Relaxed structures: P63/mmc Os(0001) on P4/mmm MnGa(001)

6 cells of Os(0001) on 5 of MnGa(001), with [11-20] along [100]; the film is strained by +1.4% and −2.5% in the plane and +0.4% along its normal. The learned potential PET-MAD placed the film on the substrate, for up to three pairs of terminations. DFT then relaxed up to 6 Å on each side of the interface, with the rest of the substrate held and the rest of the film rigid, and the same atoms of each slab alone.

The interface (Ga20Mn20Os36), relaxed in r2SCAN+rVV10:
76
Lattice="2.7659 0 0 0 13.8297 0 0 0 40.32" pbc="T T F"
Ga 1.383 1.383 7.322
Ga 1.383 4.149 7.322
Ga 1.383 6.915 7.322
Ga 1.383 9.681 7.322
Ga 1.383 12.447 7.322
Mn 0 0 9.143
Mn 0 2.766 9.143
Mn 0 5.532 9.143
Mn 0 8.298 9.143
Mn 0 11.064 9.143
Ga 1.383 1.383 10.963
Ga 1.383 4.149 10.963
Ga 1.383 6.915 10.963
Ga 1.383 9.681 10.963
Ga 1.383 12.447 10.963
Mn 0 0 12.784
Mn 0 2.766 12.784
Mn 0 5.532 12.784
Mn 0 8.298 12.784
Mn 0 11.064 12.784
Ga 1.383 1.383 14.605
Ga 1.383 4.149 14.605
Ga 1.383 6.915 14.605
Ga 1.383 9.681 14.605
Ga 1.383 12.447 14.605
Mn 2.738 2.761 16.397
Mn 0.029 5.532 16.39
Mn 2.73 8.301 16.4
Mn 0.027 11.067 16.414
Mn 0.013 13.827 16.41
Ga 1.343 1.388 18.209
Ga 1.397 4.149 18.181
Ga 1.368 6.907 18.192
Ga 1.366 9.675 18.203
Ga 1.453 12.454 18.229
Mn 0.088 0.023 20.099
Mn 0.26 11.062 20.107
Mn 2.36 2.775 20.161
Mn 0.525 5.498 20.194
Mn 2.281 8.276 20.177
Os 2.03 1.123 22.29
Os 0.737 3.455 22.323
Os 2.034 10.303 22.325
Os 0.733 12.614 22.296
Os 2.044 5.753 22.371
Os 0.731 8.023 22.379
Os 0.681 0.359 24.416
Os 2.086 2.663 24.435
Os 2.089 11.881 24.428
Os 0.688 4.966 24.476
Os 2.084 7.271 24.497
Os 0.684 9.577 24.468
Os 2.071 1.115 26.577
Os 0.698 3.417 26.592
Os 2.073 5.725 26.608
Os 0.698 8.039 26.607
Os 2.071 10.346 26.591
Os 0.699 12.647 26.576
Os 0.694 0.345 28.789
Os 2.076 2.65 28.789
Os 0.694 4.955 28.789
Os 2.076 7.26 28.789
Os 0.694 9.565 28.789
Os 2.076 11.87 28.789
Os 2.075 1.106 30.974
Os 0.693 3.411 30.974
Os 2.075 5.716 30.974
Os 0.693 8.021 30.974
Os 2.075 10.326 30.974
Os 0.693 12.631 30.974
Os 0.694 0.361 33.069
Os 2.077 2.666 33.069
Os 0.694 4.971 33.069
Os 2.077 7.276 33.069
Os 0.694 9.581 33.069
Os 2.077 11.885 33.069

The strained slab of P63/mmc Os(0001) alone (Os36), relaxed in r2SCAN+rVV10:
36
Lattice="2.7659 0 0 0 13.8297 0 0 0 24" pbc="T T F"
Os 2.078 1.128 6.647
Os 0.695 3.433 6.647
Os 2.078 5.738 6.647
Os 0.695 8.043 6.647
Os 2.078 10.348 6.647
Os 0.695 12.652 6.647
Os 0.695 0.37 8.727
Os 2.077 2.675 8.727
Os 0.695 4.98 8.727
Os 2.078 7.285 8.727
Os 0.695 9.59 8.727
Os 2.078 11.895 8.727
Os 2.078 1.129 10.886
Os 0.695 3.433 10.886
Os 2.078 5.739 10.886
Os 0.695 8.043 10.886
Os 2.078 10.348 10.886
Os 0.695 12.653 10.886
Os 0.695 0.357 13.08
Os 2.078 2.662 13.08
Os 0.695 4.967 13.08
Os 2.078 7.272 13.08
Os 0.695 9.577 13.08
Os 2.078 11.882 13.08
Os 2.076 1.118 15.265
Os 0.694 3.423 15.265
Os 2.076 5.728 15.265
Os 0.694 8.033 15.265
Os 2.076 10.338 15.265
Os 0.694 12.643 15.265
Os 0.695 0.372 17.36
Os 2.078 2.677 17.36
Os 0.695 4.982 17.36
Os 2.078 7.287 17.36
Os 0.695 9.592 17.36
Os 2.078 11.897 17.36
